Relaxed structures from a DFT study of these cases:
- an O vacancy near the interface of amorphous Al2O3 on amorphous InGaZn4O7
- an O vacancy with added 2 H near the interface of amorphous Al2O3 on amorphous InGaZn4O7

They can include metastable forms and reference structures, such as a clean host or a free molecule. Learned potentials proposed many of the starting structures, and made any amorphous part.

A periodic cell (Al52Ga11H2In11O154Zn44, charge +2), relaxed in r2SCAN:
274
Lattice="11 0 0 0 11 0 0 0 25.5228" pbc="T T T"
O 2.174 0.322 0.042
Zn 3.57 4.409 0.034
Al 3.613 1.353 0.058
Zn 0.549 1.329 0.205
O 5.532 3.923 0.166
O 8.548 7.739 0.169
Al 10.687 4.578 0.38
Zn 2.247 6.976 0.412
Zn 10.51 7.899 0.403
Zn 5.093 8.63 0.4
Ga 6.655 0.504 0.494
In 7.542 5.81 0.643
O 7.005 9.733 0.595
O 3.217 8.844 0.808
Zn 8.616 2.325 1.407
O 3.009 5.593 1.456
O 6.024 7.187 1.458
O 3.953 1.882 1.714
O 10.42 1.581 1.843
O 6.873 1.381 2.102
O 7.748 4.005 2.072
O 0.904 7.599 2.092
In 7.76 8.453 2.12
In 5.681 3.2 2.242
O 10.857 4.481 2.179
Zn 4.474 6.499 2.404
Zn 1.381 5.699 2.603
O 8.752 6.638 2.603
Zn 2.382 8.903 2.64
Zn 10.732 10.907 2.769
O 9.547 9.39 2.94
Ga 3.062 0.959 3.062
O 1.679 10.684 3.062
Zn 0.35 2.769 3.182
O 4.869 4.861 3.383
Zn 10.483 7.688 3.484
In 8.974 4.827 3.621
O 3.812 7.895 3.636
O 6.968 9.577 3.673
Zn 6.299 0.544 3.763
O 2.17 2.425 3.846
O 4.393 10.934 3.812
O 5.406 2.43 4.327
Zn 5.27 8.936 4.439
O 1.983 5.465 4.478
Ga 8.683 10.056 4.584
O 10.213 3.369 4.737
In 3.439 3.837 4.724
O 10.309 0.184 4.78
O 0.941 8.387 4.823
Zn 5.778 5.73 4.853
O 9.951 6.322 5.073
Zn 2.616 7.32 5.085
Zn 1.075 10.349 5.157
O 7.682 0.502 5.322
O 7.582 4.965 5.26
O 6.375 7.357 5.597
Zn 4.34 0.524 5.69
In 0.391 4.846 5.76
O 8.927 8.688 5.799
Zn 9.466 1.63 5.863
Ga 8.168 6.897 5.887
In 6.524 3.106 5.954
O 2.489 0.255 6.186
O 4.82 4.501 6.174
O 5.108 9.768 6.2
O 1.885 3.617 6.648
In 10.773 7.989 6.563
O 3.306 7.715 6.844
Zn 6.709 10.752 6.863
Zn 1.546 1.683 6.963
O 5.473 1.477 7.078
O 8.153 2.548 7.122
Zn 5.376 8.168 7.259
O 0.595 6.205 7.426
O 0.816 9.513 7.438
Zn 2.837 9.597 7.418
O 10.714 1.523 7.526
O 8.757 6.94 7.724
Zn 4.661 5.148 7.958
Zn 2.356 6.82 8.241
O 6.799 9.613 8.415
Zn 9.722 2.901 8.469
Ga 1.994 3.838 8.524
O 5.61 6.747 8.541
Zn 4.215 1.147 8.569
Zn 6.909 2.158 8.637
Zn 0.125 10.885 8.58
O 6.079 4.013 8.768
Zn 7.346 5.791 8.772
O 2.559 2.111 8.852
Zn 10.282 5.769 8.904
O 3.876 10.263 8.937
O 3.111 5.143 9.136
O 8.768 4.541 9.173
In 8.397 8.538 9.177
O 0.376 4.005 9.371
O 9.599 10.159 9.629
H 5.998 4.065 9.746
O 5.671 1.303 9.935
O 2.318 7.769 9.856
O 8.534 2.063 9.961
Zn 5.724 10.184 10.067
O 1.214 10.987 10.211
O 10.374 7.078 10.329
O 7.537 7.094 10.41
Zn 5.547 7.217 10.457
Ga 8.617 0.377 10.691
In 2.878 9.609 10.732
Ga 8.357 3.751 10.836
In 2.158 1.705 10.967
Ga 1.043 7.284 11.05
Zn 0.385 4.392 11.332
Zn 3.471 5.065 11.256
O 4.793 8.803 11.271
O 7.26 10.358 11.289
O 3.73 3.139 11.431
O 6.603 3.779 11.368
Zn 10.85 10.081 11.393
Ga 5.392 2.312 11.451
O 9.532 4.734 11.822
Zn 8.895 6.958 11.796
O 3.388 0.302 11.944
O 1.679 5.765 12.002
O 4.985 6.043 12.001
O 1.156 8.834 12.036
O 9.828 0.557 12.06
O 0.795 2.713 12.199
O 9.329 8.668 12.662
H 7.998 1.39 12.826
Zn 6.313 4.978 13.004
Zn 4.746 7.77 13.015
Zn 7.675 9.601 13.021
O 5.69 1.441 13.098
O 8.295 2.272 13.103
Ga 10.242 2.031 13.16
Al 4.137 0.542 13.503
O 7.887 6.128 13.594
Zn 9.591 5.237 13.74
Zn 10.959 8.618 13.654
O 2.964 7.524 13.827
Al 1.898 6.094 13.924
Zn 1.706 2.599 14.124
O 0.077 6.642 14.073
O 6.335 8.321 14.113
Zn 4.417 3.48 14.224
O 2.682 4.453 14.197
O 0.326 1.175 14.331
Ga 6.818 2.648 14.298
O 3.403 1.786 14.443
O 10.294 3.606 14.366
O 4.203 9.97 14.401
O 7.212 10.636 14.623
Al 7.552 7.27 14.948
Al 2.835 8.875 14.946
O 1.196 9.559 14.86
Al 5.799 9.757 15.279
Al 0.353 10.975 15.547
O 1.617 6.072 15.846
O 9.113 7.762 15.794
O 7.646 1.948 15.852
Al 10.962 6.786 15.933
Al 8.08 0.244 15.998
O 4.212 5.721 15.971
O 9.674 10.447 15.957
Al 10.65 3.725 16.068
Al 2.685 4.633 16.083
O 1.407 3.281 16.189
O 4.914 3.328 16.195
O 6.734 6.417 16.222
O 10.041 5.379 16.52
O 5.328 0.145 16.582
Al 5.734 4.957 16.616
O 3.152 8.349 16.6
O 6.481 8.925 16.718
O 0.902 0.572 17.022
Al 9.69 8.982 16.973
Al 4.896 1.801 17.103
O 0.282 8.18 17.082
O 7.352 4.228 17.164
O 9.779 2.866 17.267
Al 3.52 6.562 17.41
Al 1.632 2.026 17.48
Al 7.9 2.545 17.607
Al 8.629 5.337 17.633
O 7.719 0.056 17.762
Al 6.469 7.467 17.793
O 3.309 1.579 17.896
O 2.956 4.779 17.854
Al 1.871 8.634 17.859
Al 6.068 10.243 18.006
O 6.156 2.315 18.293
O 5.158 6.265 18.289
O 7.838 6.627 18.567
O 2.513 7.234 18.68
O 9.431 9.432 18.673
O 2.207 10.062 18.803
O 1.096 2.95 18.881
O 5.794 8.728 19.013
Al 10.208 3.054 19.127
Al 3.322 0.368 19.222
O 8.765 1.926 19.166
O 9.251 4.601 19.164
Al 8.915 0.155 19.266
O 5.077 0.105 19.353
Al 2.488 4.192 19.435
Al 5.747 3.096 19.792
O 3.935 3.154 20.078
O 6.503 4.684 20.111
O 1.159 5.291 20.086
Al 5.231 5.909 20.088
O 0.73 8.416 20.09
Al 9.997 8.517 20.065
Al 8.221 5.624 20.208
O 10.664 0.248 20.253
Al 2.038 6.965 20.366
Al 1.185 10.153 20.403
O 9.345 7.008 20.496
O 3.592 5.621 20.626
Al 4.975 8.659 20.593
O 7.717 10.774 20.566
O 2.441 0.445 20.773
Al 6.078 0.351 20.908
O 10.581 3.01 20.95
O 3.26 8.371 21.015
O 5.846 2.067 21.202
O 5.845 7.179 21.166
Al 0.605 4.345 21.44
Al 10.743 1.409 21.682
O 9.539 9.196 21.66
O 5.276 9.977 21.69
Al 4.159 2.662 21.86
O 2.237 3.73 22.059
O 8.402 5.558 22.066
O 1.829 6.636 22.161
Al 9.04 7.31 22.219
Al 8.388 10.466 22.239
O 0.954 10.067 22.344
O 9.219 1.117 22.51
Al 3.302 5.355 22.519
Al 2.341 0.317 22.578
O 3.931 1.155 22.786
O 4.715 4.106 22.809
Al 2.957 8.086 22.786
O 6.824 0.32 23.005
O 1.056 1.609 22.961
O 10.819 4.784 22.985
O 7.624 7.968 22.99
Al 5.971 7.24 23.082
O 4.211 6.852 23.16
O 10.443 7.496 23.309
O 7.563 3.384 23.397
Al 8.983 4.567 23.364
Al 10.618 9.323 23.378
Al 5.051 10.572 23.412
Al 7.894 1.661 23.543
O 3.242 9.855 23.521
Al 0.83 6.35 23.686
Al 1.642 3.264 23.798
O 8.962 9.948 23.91
Al 6.047 4.227 23.981
O 2.286 5.093 24.096
O 5.753 8.87 24.117
O 6.535 5.895 24.196
O 1.937 7.862 24.263
Al 7.691 8.893 24.562
O 3.03 2.744 24.77
Al 2.122 9.578 25.046
O 5.045 0.421 25.099
O 0.405 3.164 25.142
O 0.297 9.553 25.095
O 9.08 4.722 25.15
O 8.027 1.482 25.271
O 0.346 6.139 25.453

A periodic cell (Al52Ga11H2In11O154Zn44, charge +4), relaxed in HSE06:
274
Lattice="11 0 0 0 11 0 0 0 25.5228" pbc="T T T"
O 2.267 0.309 0.056
Al 3.699 1.339 0.078
Zn 3.71 4.363 0.097
Zn 0.638 1.337 0.166
O 5.659 3.931 0.173
Zn 2.436 6.883 0.198
O 8.662 7.777 0.181
Al 10.789 4.616 0.349
Zn 5.18 8.655 0.335
Zn 10.633 7.931 0.389
Ga 6.722 0.515 0.492
In 7.662 5.855 0.636
O 7.089 9.749 0.564
O 3.279 8.793 0.726
Zn 8.695 2.339 1.371
O 3.078 5.62 1.438
O 6.095 7.225 1.402
O 4.033 1.904 1.726
O 10.496 1.595 1.804
O 6.942 1.387 2.1
O 7.857 4.018 2.052
O 10.93 4.527 2.137
O 0.881 7.648 2.092
In 7.793 8.476 2.105
In 5.826 3.224 2.241
Zn 4.535 6.575 2.349
Zn 1.419 5.777 2.526
Zn 2.401 8.894 2.527
O 8.735 6.641 2.61
Zn 10.71 10.933 2.735
Ga 3.096 0.987 3.033
O 9.559 9.4 2.963
O 1.718 10.7 3.005
Zn 0.372 2.837 3.141
O 4.969 4.914 3.272
Zn 10.485 7.694 3.478
In 8.973 4.851 3.645
O 3.82 7.935 3.608
O 6.98 9.601 3.636
Zn 6.338 0.656 3.817
O 4.425 0.036 3.864
O 2.202 2.439 3.852
O 5.54 2.564 4.359
O 1.993 5.474 4.435
Zn 5.275 9.02 4.392
In 3.522 3.9 4.498
Ga 8.671 10.031 4.583
O 10.234 3.426 4.702
O 10.308 0.205 4.764
Zn 5.79 5.77 4.806
O 0.964 8.43 4.848
Zn 2.63 7.324 5.045
Zn 1.112 10.379 4.961
O 9.972 6.371 5.074
O 7.597 5.049 5.301
O 7.675 0.433 5.352
O 6.363 7.408 5.554
Zn 4.259 0.515 5.732
In 0.409 4.896 5.718
O 8.931 8.694 5.839
Zn 9.361 1.579 5.853
Ga 8.149 6.921 5.884
In 6.416 3.291 6.146
O 4.627 4.672 6.054
O 2.371 0.248 6.197
O 5.032 9.75 6.211
In 10.792 8.026 6.531
Zn 1.343 1.717 6.734
O 1.667 3.601 6.786
O 3.186 7.714 6.869
Zn 6.627 10.751 6.858
O 5.361 1.473 7.09
O 8.12 2.47 7.115
Zn 5.217 8.056 7.111
O 0.516 6.218 7.449
Zn 2.741 9.609 7.374
O 10.649 1.448 7.577
O 0.782 9.335 7.72
O 8.611 6.924 7.76
Zn 4.537 5.079 7.952
O 6.135 4.023 8.254
Zn 2.227 6.895 8.312
Zn 9.609 2.836 8.439
Zn 4.081 1.219 8.54
O 5.479 6.759 8.504
O 6.799 9.741 8.487
Zn 6.783 2.217 8.64
Ga 1.807 3.833 8.612
Zn 7.179 5.689 8.587
Zn 10.987 10.82 8.593
Zn 10.197 5.78 8.857
O 3.775 10.325 8.906
O 2.577 2.25 9.139
O 8.7 4.548 9.129
O 2.981 5.155 9.144
In 8.266 8.497 9.16
O 0.24 4.01 9.541
O 9.474 10.113 9.757
O 5.553 1.348 9.962
O 8.416 2.052 10.033
O 2.224 7.767 10.021
Zn 5.62 10.237 10
O 1.11 0.022 10.251
Zn 5.405 7.34 10.323
O 10.267 6.985 10.392
O 7.404 7.085 10.482
In 2.77 9.68 10.616
Ga 8.43 0.348 10.739
Ga 8.243 3.807 10.7
In 1.996 1.75 11.064
Zn 3.288 5.115 11.146
Ga 0.897 7.289 11.145
O 4.66 8.893 11.235
O 7.093 10.316 11.343
Ga 5.261 2.306 11.448
Zn 10.798 10.232 11.421
Zn 0.156 4.401 11.5
O 6.607 3.644 11.576
Zn 8.861 6.827 11.744
O 3.694 3.228 11.799
O 4.77 6.172 11.854
O 3.162 0.279 11.992
O 9.216 4.761 11.964
O 1.551 5.744 12.048
O 9.533 0.443 12.211
O 0.669 8.763 12.185
O 0.566 2.647 12.279
Zn 6.225 5.291 12.542
H 7.545 2.749 12.587
Zn 4.597 7.925 12.936
Zn 7.416 9.473 12.984
O 5.382 1.453 13.163
Ga 10.025 1.86 13.276
O 8.057 2.477 13.378
O 8.667 7.934 13.379
Al 3.864 0.427 13.568
Zn 10.655 8.385 13.809
Zn 4.054 3.19 13.897
Zn 8.82 4.5 13.899
Al 1.822 6.062 13.925
O 3 7.416 13.933
Zn 1.437 2.471 14.201
O 2.578 4.424 14.242
O 7.17 5.429 14.214
O 0.121 6.551 14.226
O 6.183 8.3 14.185
O 0.156 0.961 14.344
Ga 6.736 1.696 14.511
O 10.243 3.447 14.453
O 4.077 9.903 14.478
O 3.119 1.617 14.565
O 7.035 10.749 14.569
Al 7.635 7.32 14.904
O 1.104 9.382 14.907
H 4.32 6.167 15.128
Al 2.737 8.747 15.092
Al 5.699 9.726 15.325
O 5.488 3.058 15.454
Al 0.251 10.777 15.58
O 4.413 5.52 15.845
O 7.892 1.659 15.942
Al 6.293 4.907 15.904
O 1.781 6.105 15.96
Al 0.059 6.698 16.035
O 9.159 7.508 15.977
O 9.581 10.176 15.964
Al 10.618 3.626 16.147
Al 2.564 4.559 16.069
O 1.367 3.195 16.177
Al 7.978 10.893 16.183
O 6.668 6.632 16.257
O 5.381 0.184 16.567
O 10.247 5.267 16.663
O 3.237 8.245 16.7
O 6.803 9.166 16.678
O 7.661 4.223 16.838
Al 4.97 1.882 16.942
O 0.869 0.429 16.999
Al 9.701 8.795 17.088
O 0.324 8.098 17.177
Al 1.622 1.872 17.405
O 9.874 2.711 17.362
Al 3.568 6.523 17.466
Al 8.017 2.446 17.584
O 3.378 1.652 17.743
O 3.149 4.645 17.734
Al 8.76 5.354 17.654
Al 6.518 7.516 17.828
O 7.727 0.186 17.932
O 6.157 2.549 18.09
Al 6.131 10.378 18.098
Al 1.815 8.587 18.154
O 5.116 6.495 18.401
O 7.883 6.604 18.558
O 2.48 7.075 18.714
O 9.378 9.448 18.689
O 1.161 2.818 18.81
O 2.419 10.136 18.774
O 5.886 8.847 18.967
Al 3.44 0.504 19.205
Al 10.245 3.011 19.188
O 9.334 4.595 19.169
Al 8.949 0.212 19.343
O 8.723 2.001 19.272
Al 2.534 3.949 19.256
O 5.185 0.284 19.359
Al 5.809 3.14 19.717
O 0.779 8.652 19.816
O 3.979 3.106 20.015
Al 10.066 8.582 20.045
O 6.599 4.71 20.052
O 1.421 5.106 20.059
Al 5.38 5.97 20.094
O 10.693 0.345 20.2
Al 8.322 5.639 20.205
Al 1.239 10.308 20.31
Al 2.397 6.694 20.403
O 9.456 7.043 20.457
Al 5.086 8.686 20.567
O 7.769 10.784 20.614
O 2.482 0.583 20.719
O 3.83 5.605 20.758
Al 6.165 0.435 20.994
O 10.736 3 20.958
O 3.382 8.29 20.958
O 5.932 2.164 21.159
O 6.002 7.25 21.154
Al 0.81 4.288 21.467
O 9.635 9.233 21.643
O 5.308 10.026 21.646
Al 10.841 1.403 21.72
Al 4.232 2.712 21.854
O 8.519 5.582 22.039
O 2.416 3.69 22.136
O 1.932 6.571 22.122
Al 9.136 7.332 22.185
O 1.002 10.165 22.241
Al 8.465 10.484 22.249
Al 2.428 0.362 22.531
O 9.303 1.132 22.514
Al 3.474 5.343 22.6
O 4.031 1.171 22.737
Al 3.066 8.093 22.729
O 4.848 4.103 22.849
O 6.875 0.381 22.954
O 1.148 1.628 22.997
O 10.949 4.79 22.955
O 7.744 7.984 22.997
Al 6.088 7.274 23.077
O 4.324 6.89 23.177
O 10.546 7.521 23.243
Al 9.1 4.595 23.341
Al 10.709 9.35 23.324
O 7.689 3.418 23.388
Al 5.112 10.594 23.389
Al 7.974 1.692 23.529
O 3.3 9.88 23.457
Al 0.899 6.363 23.628
Al 1.77 3.271 23.842
O 9.048 9.977 23.894
Al 6.181 4.248 24
O 2.427 5.125 24.133
O 5.851 8.916 24.063
O 6.643 5.923 24.196
O 2.001 7.892 24.153
Al 7.805 8.91 24.563
O 3.14 2.735 24.799
O 0.39 9.581 25.022
Al 2.201 9.585 24.989
O 5.114 0.411 25.092
O 0.514 3.192 25.143
O 9.188 4.771 25.119
O 8.071 1.497 25.251
O 0.459 6.172 25.404

A periodic cell (Al52Ga11H2In11O154Zn44, charge +2), relaxed in HSE06:
274
Lattice="11 0 0 0 11 0 0 0 25.5228" pbc="T T T"
Al 3.648 1.322 0.041
Zn 3.546 4.335 0.063
Zn 0.579 1.319 0.191
O 5.512 3.88 0.197
O 8.59 7.734 0.18
Al 10.717 4.547 0.334
Zn 2.246 6.995 0.436
Zn 10.54 7.893 0.417
Zn 5.124 8.639 0.397
Ga 6.679 0.484 0.518
O 7.045 9.718 0.57
In 7.61 5.821 0.707
O 3.237 8.842 0.796
Zn 8.632 2.312 1.41
O 3 5.58 1.426
O 6.04 7.193 1.432
O 3.95 1.877 1.693
O 10.444 1.559 1.813
O 6.882 1.367 2.113
O 7.774 3.985 2.079
O 10.879 4.451 2.121
O 0.898 7.598 2.091
In 7.764 8.45 2.114
In 5.731 3.19 2.259
Zn 4.467 6.523 2.355
Zn 1.357 5.681 2.562
O 8.69 6.596 2.576
Zn 2.384 8.916 2.618
Zn 10.713 10.895 2.755
O 9.549 9.362 2.927
O 1.683 10.695 3.041
Ga 3.064 0.971 3.051
Zn 0.327 2.777 3.163
O 4.883 4.876 3.281
Zn 10.486 7.689 3.505
In 8.933 4.821 3.649
O 3.812 7.916 3.607
O 6.966 9.607 3.611
O 2.169 2.44 3.815
O 4.396 0.017 3.86
Zn 6.304 0.649 3.856
O 5.513 2.546 4.356
O 1.957 5.469 4.436
Zn 5.294 8.97 4.409
In 3.449 3.868 4.573
Ga 8.647 10.033 4.561
O 10.191 3.39 4.695
O 10.277 0.181 4.751
Zn 5.75 5.732 4.793
O 0.921 8.408 4.837
O 9.955 6.319 5.022
Zn 2.596 7.327 5.035
Zn 1.043 10.364 5.107
O 7.678 0.44 5.342
O 7.566 5.032 5.282
O 6.325 7.38 5.512
In 0.371 4.858 5.708
O 8.905 8.642 5.739
Zn 4.263 0.458 5.757
Zn 9.396 1.578 5.875
Ga 8.099 6.896 5.878
O 4.612 4.661 6.046
In 6.418 3.253 6.149
O 2.389 0.242 6.215
O 5.151 9.764 6.191
In 10.724 7.987 6.538
O 1.728 3.607 6.691
O 3.205 7.798 6.805
Zn 6.684 10.79 6.917
Zn 1.46 1.689 6.966
O 5.379 1.475 7.05
O 8.142 2.459 7.118
Zn 5.247 8.114 7.138
O 0.526 6.204 7.399
O 0.662 9.486 7.528
Zn 2.665 9.619 7.484
O 10.662 1.503 7.583
O 8.657 6.944 7.712
Zn 4.63 5.117 7.919
O 6.202 4.059 8.183
Zn 2.287 6.853 8.176
Zn 4.156 1.234 8.547
Zn 9.622 2.873 8.475
Ga 1.857 3.884 8.521
O 5.52 6.79 8.48
O 6.864 9.732 8.518
Zn 10.954 10.87 8.64
Zn 6.88 2.305 8.693
Zn 7.232 5.714 8.701
O 2.528 2.22 8.948
Zn 10.192 5.783 8.856
O 3.768 10.368 8.913
O 3.04 5.185 9.04
O 8.734 4.539 9.181
In 8.381 8.508 9.223
O 0.32 4.077 9.471
O 2.211 7.907 9.745
O 9.487 10.191 9.803
O 5.614 1.418 9.921
Zn 5.696 10.293 10.042
O 8.472 2.108 10.078
O 1.103 0.071 10.247
O 10.211 7.192 10.208
Zn 5.477 7.385 10.311
O 7.449 7.1 10.445
In 2.787 9.722 10.684
Ga 8.468 0.426 10.822
Ga 8.3 3.836 10.843
Ga 0.877 7.445 10.861
In 2.034 1.804 10.969
Zn 3.41 5.209 10.996
O 4.702 8.955 11.175
O 6.555 3.927 11.349
Ga 5.425 2.46 11.39
Zn 0.255 4.443 11.439
O 7.095 10.462 11.432
O 3.717 3.294 11.547
Zn 10.794 10.218 11.478
O 1.57 5.929 11.814
O 4.784 6.273 11.815
O 3.249 0.415 11.927
O 9.407 4.878 11.877
Zn 8.829 6.914 11.853
O 1.047 8.863 12.008
O 0.608 2.694 12.217
O 9.614 0.51 12.259
Zn 6.188 5.315 12.708
Zn 4.769 8.013 12.892
O 9.248 8.533 12.858
O 5.563 1.596 13.073
Zn 7.686 9.638 13.053
Ga 9.975 2.011 13.282
O 8.227 2.701 13.375
Al 4.023 0.702 13.453
Al 1.98 6.339 13.536
Zn 4.12 3.562 13.551
O 7.709 6.096 13.703
Zn 10.933 8.597 13.734
Zn 8.908 4.622 13.816
O 3.072 7.686 13.796
H 5.437 4.487 13.972
O 2.558 4.737 14.04
Zn 1.433 2.571 14.098
O 6.317 8.438 14.114
O 3.226 2 14.308
O 4.199 10.164 14.341
Ga 6.951 1.856 14.446
O 10.482 3.782 14.424
O 0.517 6.82 14.395
O 0.068 1.242 14.489
O 1.198 9.725 14.747
O 7.146 10.83 14.697
Al 2.821 9.069 14.884
Al 7.391 7.278 15.049
Al 5.711 9.797 15.309
O 5.727 2.781 15.636
Al 0.338 10.991 15.624
Al 2.713 4.56 15.764
O 8.129 1.736 16.006
O 9.739 10.259 16.029
Al 10.779 3.836 16.118
O 6.383 6.321 16.139
Al 0.508 6.706 16.15
O 8.819 7.677 16.056
Al 8.175 0.034 16.179
O 1.526 3.338 16.235
Al 6.051 4.559 16.194
O 4.304 4.785 16.408
O 2.111 6.046 16.422
O 3.205 8.69 16.506
O 5.371 0.09 16.632
O 10.356 5.487 16.692
O 6.345 8.83 16.684
O 7.728 4.255 16.824
O 1.029 0.635 17.018
Al 5.11 1.767 17.026
Al 9.739 8.797 17.038
O 0.421 8.189 17.101
O 10.039 2.958 17.358
Al 8.189 2.619 17.538
Al 1.712 2.083 17.561
Al 8.811 5.426 17.624
Al 3.454 6.069 17.694
Al 6.329 7.341 17.766
Al 2.084 8.676 17.826
O 3.477 1.699 17.851
O 7.726 10.799 17.869
Al 6.066 10.124 18.032
H 3.668 3.808 18.116
O 6.267 2.537 18.18
O 3.027 4.46 18.402
O 5.043 6.296 18.476
O 7.763 6.537 18.521
O 2.563 7.212 18.691
O 9.579 9.377 18.71
O 2.315 10.089 18.838
O 5.812 8.682 19.048
O 8.875 1.829 19.055
O 1.173 2.796 19.086
Al 3.422 0.438 19.232
Al 10.297 3.019 19.184
O 9.221 4.548 19.164
Al 8.987 0.064 19.276
O 5.187 0.166 19.342
Al 5.869 3.038 19.804
Al 2.492 4.003 20.045
O 1.107 5.322 20.119
Al 10.084 8.489 20.113
O 6.52 4.645 20.153
Al 8.19 5.608 20.186
Al 5.232 5.847 20.186
O 0.808 8.416 20.159
O 10.732 0.24 20.288
O 4.073 2.958 20.276
Al 2.019 6.975 20.383
Al 1.265 10.164 20.414
O 9.339 6.997 20.464
Al 5.023 8.578 20.619
O 7.828 10.72 20.601
O 2.54 0.427 20.792
O 3.623 5.483 20.755
Al 6.192 0.261 20.901
O 10.503 3.033 21.01
O 3.325 8.285 21.039
O 6.123 2.002 21.204
O 5.881 7.115 21.227
Al 0.416 4.463 21.468
Al 10.79 1.411 21.695
O 9.604 9.161 21.686
O 5.344 9.925 21.672
O 2.084 3.797 21.929
Al 4.532 2.512 21.962
O 8.403 5.549 22.041
O 1.86 6.622 22.183
Al 9.066 7.292 22.211
Al 8.472 10.444 22.274
O 1.02 10.062 22.364
Al 2.424 0.287 22.58
O 9.282 1.097 22.55
Al 3.312 5.319 22.571
O 4.075 1.06 22.8
Al 3.009 8.032 22.805
O 1.146 1.598 22.914
O 4.75 4.023 22.875
O 6.89 0.261 23.023
O 10.74 4.844 23.033
O 7.667 7.94 23.01
Al 6.02 7.193 23.123
O 4.252 6.785 23.216
O 10.475 7.479 23.298
O 7.562 3.356 23.429
Al 8.914 4.601 23.403
Al 10.682 9.293 23.381
Al 5.122 10.501 23.418
O 3.303 9.805 23.511
Al 7.936 1.633 23.557
Al 1.671 3.218 23.738
Al 0.844 6.339 23.697
O 9.029 9.918 23.926
Al 6.07 4.201 24.066
O 2.28 5.01 24.064
O 5.789 8.827 24.112
O 6.618 5.849 24.224
O 1.974 7.832 24.264
Al 7.747 8.875 24.569
O 3.062 2.69 24.707
Al 2.159 9.559 25.021
O 5.078 0.37 25.115
O 0.428 3.135 25.076
O 0.345 9.521 25.091
O 9.084 4.702 25.177
O 8.04 1.46 25.28
O 0.374 6.122 25.449
O 2.202 0.306 25.508
